Relaxed surfaces of Hf3AlC (Cmcm)

Miller indices refer to the conventional cell with roughly a = 3.4 Å, b = 11.5 Å, c = 9.0 Å. A slab's termination, or an adsorbate's site, needn't be the most stable one. Unless it was free, the lattice is the bulk crystal's, which may come from another functional.

A (010) slab (6 Al, 6 C and 18 Hf atoms), relaxed in r2SCAN:
30
Lattice="3.3489 0 0 0 9.0058 0 0 0 32.1888" pbc="T T F"
Al 0 2.251 7.655
Hf 0 4.978 8.961
Hf 0 8.531 8.961
Hf 1.674 2.251 9.91
C 1.674 4.531 10.327
C 1.674 8.978 10.327
Hf 1.674 6.754 10.94
Hf 0 0.359 11.845
Hf 0 4.144 11.845
Al 1.674 2.251 13.226
Al 0 6.754 13.263
Hf 1.674 4.857 14.614
Hf 1.674 8.652 14.614
Hf 0 2.251 15.611
C 0 0 16.094
C 0 4.503 16.094
Hf 0 6.754 16.578
Hf 1.674 0.354 17.575
Hf 1.674 4.149 17.575
Al 0 2.251 18.926
Al 1.674 6.754 18.963
Hf 0 4.861 20.343
Hf 0 8.647 20.343
Hf 1.674 2.251 21.249
C 1.674 0.028 21.862
C 1.674 4.475 21.862
Hf 1.674 6.754 22.279
Hf 0 0.475 23.227
Hf 0 4.028 23.227
Al 0 6.754 24.534

A (010) slab (6 Al, 6 C and 18 Hf atoms), relaxed in r2SCAN with the first 14 atoms held:
30
Lattice="3.3489 0 0 0 9.0058 0 0 0 30.8182" pbc="T T F"
Hf 1.674 0.364 11.851
Hf 1.674 4.139 11.851
Al 0 2.251 13.247
Al 1.674 6.754 13.234
Hf 0 4.867 14.63
Hf 0 8.642 14.63
Hf 1.674 2.251 15.632
C 1.674 0 16.107
C 1.674 4.503 16.107
Hf 1.674 6.754 16.583
Hf 0 0.364 17.584
Hf 0 4.139 17.584
Al 1.674 2.251 18.98
Al 0 6.754 18.968
Al 0 6.754 7.497
Al 1.674 2.251 7.707
Hf 1.674 4.893 8.888
Hf 1.674 8.616 8.888
Hf 0 2.251 9.96
C 0 4.514 10.366
C 0 8.995 10.366
Hf 0 6.754 10.853
Hf 1.674 4.877 20.352
Hf 1.674 8.631 20.352
Hf 0 2.251 21.288
C 0 0.002 21.904
C 0 4.501 21.904
Hf 0 6.754 22.271
Hf 1.674 0.543 23.207
Hf 1.674 3.96 23.207

A (011) slab (6 Al, 6 C and 18 Hf atoms), relaxed in r2SCAN:
30
Lattice="3.3489 0 0 0 14.5812 0 0 0 25.0367" pbc="T T F"
Hf 0 13.537 7.698
Hf 1.674 10.984 7.857
Hf 0 3.061 8.472
C 1.674 4.44 8.852
Al 1.674 8.233 8.931
Al 1.674 0.819 9.009
C 0 11.817 9.057
Hf 0 5.86 9.516
Hf 1.674 12.744 10.286
Hf 0 10.057 10.502
Hf 1.674 3.496 11.043
Hf 0 0.773 11.329
Hf 1.674 7.637 11.824
Al 0 5.37 12.423
C 1.674 1.728 12.518
C 0 9.019 12.518
Al 0 12.668 12.614
Hf 1.674 10.401 13.212
Hf 0 2.683 13.708
Hf 1.674 14.542 13.994
Hf 0 7.981 14.535
Hf 1.674 5.294 14.75
Hf 0 12.177 15.521
Al 1.674 2.637 16.028
C 0 6.221 15.98
Al 1.674 9.805 16.106
C 1.674 13.598 16.185
Hf 0 0.396 16.565
Hf 1.674 7.054 17.179
Hf 0 4.501 17.339

A (001) slab (4 Al, 4 C and 12 Hf atoms), relaxed in r2SCAN with the first 10 atoms held:
20
Lattice="3.3489 0 0 1.6745 5.7338 0 0 0 31.1239" pbc="T T F"
Hf 3.349 4.257 12.003
C 0 0 12.367
Hf 1.674 1.477 12.73
Al 3.349 2.873 14.618
Hf 1.674 5.258 14.618
Hf 1.674 1.477 16.506
C 0 0 16.87
Hf 3.349 4.257 17.233
Hf 3.349 0.476 19.121
Al 1.674 2.861 19.121
Hf 1.674 1.532 7.555
C 3.349 0.079 7.783
Hf 3.349 4.332 8.245
Hf 3.349 0.494 10.122
Al 1.674 2.873 10.098
Hf 3.349 4.259 20.995
C 1.674 5.727 21.339
Hf 1.674 1.499 21.757
Hf 1.674 5.306 23.48
Al 3.349 2.901 23.701

A (130) slab (10 Al, 10 C and 30 Hf atoms), relaxed in r2SCAN:
50
Lattice="7.6231 0 0 0 9.0058 0 0 0 26.3269" pbc="T T F"
Al 2.088 6.754 7.534
Hf 7.547 4.848 7.939
Hf 7.547 8.66 7.939
Hf 5.009 6.754 7.972
C 5.433 0.02 8.108
C 5.433 4.483 8.108
Hf 3.242 0.359 8.447
Hf 3.242 4.144 8.447
Al 1.054 2.251 8.573
Hf 5.801 2.251 8.637
Al 0.001 6.754 9.999
Hf 2.92 6.754 10.307
Hf 5.454 4.882 10.417
Hf 5.454 8.626 10.417
C 3.202 0.006 10.636
C 3.202 4.497 10.636
Hf 0.986 0.402 10.872
Hf 3.607 2.251 10.911
Hf 0.986 4.101 10.872
Al 6.437 2.251 11.379
Al 5.334 6.754 12.602
Hf 3.203 4.831 12.842
Hf 3.203 8.678 12.842
Hf 0.638 6.754 12.852
C 1.003 0 13.163
C 1.003 4.503 13.163
Hf 6.425 0.328 13.485
Hf 1.367 2.251 13.475
Hf 6.425 4.175 13.485
Al 4.294 2.251 13.724
Al 3.191 6.754 14.948
Hf 6.021 6.754 15.416
Hf 1.019 4.905 15.455
Hf 1.019 8.604 15.455
C 6.426 4.509 15.691
C 6.426 9 15.691
Hf 4.174 0.379 15.91
Hf 4.174 4.124 15.91
Hf 6.708 2.251 16.02
Al 2.005 2.251 16.328
Hf 3.827 6.754 17.69
Al 0.951 6.754 17.754
Hf 6.386 4.862 17.88
Hf 6.386 8.646 17.88
C 4.195 4.523 18.219
C 4.195 8.986 18.219
Hf 2.081 0.345 18.388
Hf 4.619 2.251 18.355
Hf 2.081 4.157 18.388
Al 7.54 2.251 18.793

A (150) slab (12 Al, 12 C and 36 Hf atoms), relaxed in r2SCAN:
60
Lattice="9.0058 0 0 0 10.1475 0 0 0 25.4181" pbc="T T F"
Al 2.251 5.42 7.598
Hf 6.754 1.205 7.804
Hf 0.354 3.146 7.803
Hf 4.148 3.146 7.803
C 0.027 0.941 7.945
C 4.476 0.941 7.945
Hf 4.804 8.95 8.281
Hf 8.705 8.95 8.281
Al 6.754 6.75 8.485
Hf 2.251 0.712 8.567
Al 2.251 7.957 9.047
Hf 6.754 3.855 9.5
Hf 0.334 5.886 9.629
Hf 4.169 5.886 9.629
C 4.51 3.686 9.878
C 8.999 3.686 9.878
Hf 4.867 1.428 10.222
Hf 8.642 1.428 10.222
Hf 2.251 3.356 10.26
Al 6.754 9.385 10.286
Al 2.251 0.719 11.371
Hf 6.754 6.702 11.445
Hf 0.41 8.625 11.429
Hf 4.093 8.625 11.429
C 0.009 6.423 11.779
C 4.494 6.423 11.779
Hf 4.838 4.199 12.047
Hf 8.671 4.199 12.047
Hf 2.251 6.149 12.237
Al 6.754 2.092 12.274
Al 2.251 3.385 13.145
Hf 6.754 9.476 13.181
Hf 0.335 1.278 13.372
Hf 4.168 1.278 13.372
C 4.512 9.201 13.639
C 8.997 9.201 13.639
Al 6.754 4.758 14.047
Hf 4.912 6.999 13.989
Hf 8.596 6.999 13.989
Hf 2.251 8.922 13.973
Al 2.251 6.239 15.132
Hf 6.754 2.121 15.159
Hf 0.364 4.049 15.197
Hf 4.139 4.049 15.197
C 0.007 1.791 15.54
C 4.496 1.791 15.54
Hf 4.837 9.739 15.789
Hf 8.672 9.739 15.789
Hf 2.251 1.622 15.918
Al 6.754 7.668 16.371
Hf 6.754 4.765 16.851
Al 2.251 8.875 16.933
Hf 0.301 6.675 17.137
Hf 4.202 6.675 17.137
C 4.53 4.536 17.473
C 8.979 4.536 17.473
Hf 4.857 2.331 17.615
Hf 8.651 2.331 17.615
Hf 2.251 4.272 17.614
Al 6.754 0.057 17.82
